Relaxed structures: P63/mmc Mg(10-11) on Fm-3m TiC(100)

4 cells of Mg(10-11) on 8 of TiC(100), with [11-2-3] along [011]; the film is strained by +1.3% and −0.3% in the plane and −0.3% along its normal. The learned potential PET-MAD placed the film on the substrate, for up to three pairs of terminations. DFT then relaxed up to 6 Å on each side of the interface, with the rest of the substrate held and the rest of the film rigid, and the same atoms of each slab alone.

The interface (C48Mg40Ti48), relaxed in r2SCAN+rVV10:
136
Lattice="-6.1178 0 0 -3.0589 -12.2356 0 0 0 36" pbc="T T F"
C -6.119 -9.177 6.579
C -3.06 -9.177 6.579
C -6.119 -6.118 6.579
C -3.06 -6.118 6.579
C -6.119 -3.059 6.579
C -3.06 -3.059 6.579
C -3.06 0 6.579
C -0.001 0 6.579
Ti -7.649 -10.706 6.68
Ti -4.59 -10.706 6.68
Ti -7.649 -7.647 6.68
Ti -4.59 -7.647 6.68
Ti -4.59 -4.588 6.68
Ti -1.531 -4.588 6.68
Ti -4.59 -1.529 6.68
Ti -1.531 -1.529 6.68
Ti -6.119 -12.234 8.769
Ti -3.06 -12.234 8.769
C -7.649 -10.707 8.753
C -4.59 -10.707 8.753
Ti -6.119 -9.175 8.769
Ti -3.06 -9.175 8.769
C -7.649 -7.648 8.753
C -4.59 -7.648 8.753
Ti -6.119 -6.116 8.769
Ti -3.06 -6.116 8.769
C -4.59 -4.589 8.753
C -1.531 -4.589 8.753
Ti -6.119 -3.057 8.769
Ti -3.06 -3.057 8.769
C -4.59 -1.53 8.753
C -1.531 -1.53 8.753
Ti -7.648 -10.704 10.914
Ti -4.589 -10.704 10.914
C -6.118 -9.178 10.906
C -3.059 -9.178 10.906
Ti -7.648 -7.645 10.914
Ti -4.589 -7.645 10.914
C -6.118 -6.119 10.906
C -3.059 -6.119 10.906
Ti -4.589 -4.586 10.914
Ti -1.531 -4.586 10.914
C -6.118 -3.06 10.906
C -3.059 -3.06 10.906
Ti -4.589 -1.527 10.914
Ti -1.531 -1.527 10.914
C -3.059 -0.001 10.906
C 0 -0.001 10.906
C -7.649 -10.705 13.078
C -4.591 -10.706 13.076
Ti -6.118 -9.176 13.059
Ti -3.06 -9.176 13.06
C -7.646 -7.645 13.078
C -4.588 -7.646 13.078
Ti -6.117 -6.117 13.061
Ti -3.058 -6.116 13.062
C -4.588 -4.587 13.08
C -1.529 -4.587 13.08
Ti -6.119 -3.059 13.061
Ti -3.06 -3.058 13.061
C -4.591 -1.529 13.08
C -1.532 -1.529 13.079
Ti -3.061 0 13.06
Ti -0.003 -0.001 13.061
Ti -7.654 -10.707 15.193
Ti -4.592 -10.707 15.194
C -6.119 -9.176 15.248
C -3.058 -9.176 15.247
Ti -7.644 -7.645 15.195
Ti -4.583 -7.644 15.195
Ti -4.586 -4.587 15.199
Ti -1.527 -4.587 15.199
Ti -4.595 -1.531 15.197
Ti -1.534 -1.531 15.198
C -3.068 -0.002 15.25
C -6.112 -6.116 15.252
C -3.054 -6.116 15.252
C -6.118 -3.059 15.256
C -3.062 -3.059 15.255
C -0.006 -0.001 15.25
Ti -6.117 -9.178 17.29
Ti -3.057 -9.176 17.293
Ti -6.1 -6.118 17.302
Ti -3.042 -6.114 17.305
Ti -6.12 -3.06 17.31
Ti -3.064 -3.058 17.308
Ti -3.081 -0.002 17.296
Ti -0.018 -0.002 17.303
C -7.659 -10.704 17.436
C -4.599 -10.709 17.407
C -7.635 -7.644 17.428
C -4.577 -7.648 17.432
C -4.582 -4.587 17.446
C -1.522 -4.588 17.431
C -4.601 -1.527 17.447
C -1.54 -1.531 17.429
Mg -4.788 -10.771 19.555
Mg -7.85 -10.633 19.635
Mg -4.331 -7.67 19.611
Mg -7.412 -7.633 19.608
Mg -1.481 -4.609 19.616
Mg -1.651 -1.582 19.609
Mg -4.52 -4.569 19.653
Mg -4.685 -1.469 19.66
Mg -5.811 -6.318 21.922
Mg -6.213 -3.224 21.918
Mg -0.462 -0.086 21.867
Mg -6.6 -11.898 22.133
Mg -4.827 -9.329 22.06
Mg -2.727 -5.914 22.069
Mg -3.125 -2.763 22.132
Mg -7.873 -8.914 22.297
Mg -3.038 -10.772 24.332
Mg -3.803 -7.713 24.332
Mg -4.567 -4.654 24.332
Mg -5.332 -1.595 24.332
Mg -6.085 -9.953 24.733
Mg -6.849 -6.894 24.733
Mg -1.496 -3.835 24.733
Mg -2.261 -0.776 24.733
Mg -7.495 -11.97 26.729
Mg -8.26 -8.911 26.729
Mg -2.907 -5.852 26.729
Mg -3.671 -2.793 26.729
Mg -4.432 -11.141 27.153
Mg -5.197 -8.082 27.153
Mg -5.962 -5.024 27.153
Mg -0.608 -1.965 27.153
Mg -6.61 -10.113 29.181
Mg -7.375 -7.054 29.181
Mg -2.022 -3.996 29.181
Mg -2.787 -0.937 29.181
Mg -3.518 -9.249 29.524
Mg -4.282 -6.19 29.524
Mg -5.047 -3.131 29.524
Mg -5.812 -0.072 29.524

The strained slab of P63/mmc Mg(10-11) alone (Mg40), relaxed in r2SCAN+rVV10:
40
Lattice="-6.1178 0 0 -3.0589 -12.2356 0 0 0 23.04" pbc="T T F"
Mg -5.562 -11.489 6.406
Mg -6.326 -8.43 6.406
Mg -7.091 -5.371 6.406
Mg -1.738 -2.312 6.406
Mg -8.591 -10.616 6.766
Mg -3.238 -7.557 6.766
Mg -4.002 -4.498 6.766
Mg -4.767 -1.439 6.766
Mg -4.65 -9.59 8.839
Mg -5.415 -6.532 8.839
Mg -6.18 -3.473 8.839
Mg -0.827 -0.414 8.839
Mg -6.95 -11.816 9.253
Mg -7.715 -8.757 9.253
Mg -2.362 -5.698 9.253
Mg -3.127 -2.639 9.253
Mg -3.029 -10.784 11.321
Mg -3.793 -7.725 11.321
Mg -4.558 -4.666 11.321
Mg -5.323 -1.607 11.321
Mg -6.075 -9.965 11.722
Mg -6.84 -6.906 11.722
Mg -1.487 -3.847 11.722
Mg -2.252 -0.788 11.722
Mg -7.485 -11.982 13.718
Mg -8.25 -8.923 13.718
Mg -2.897 -5.864 13.718
Mg -3.662 -2.805 13.718
Mg -4.423 -11.153 14.142
Mg -5.187 -8.095 14.142
Mg -5.952 -5.036 14.142
Mg -0.599 -1.977 14.142
Mg -6.601 -10.126 16.17
Mg -7.366 -7.067 16.17
Mg -2.013 -4.008 16.17
Mg -2.777 -0.949 16.17
Mg -3.508 -9.261 16.513
Mg -4.273 -6.202 16.513
Mg -5.038 -3.143 16.513
Mg -5.803 -0.084 16.513
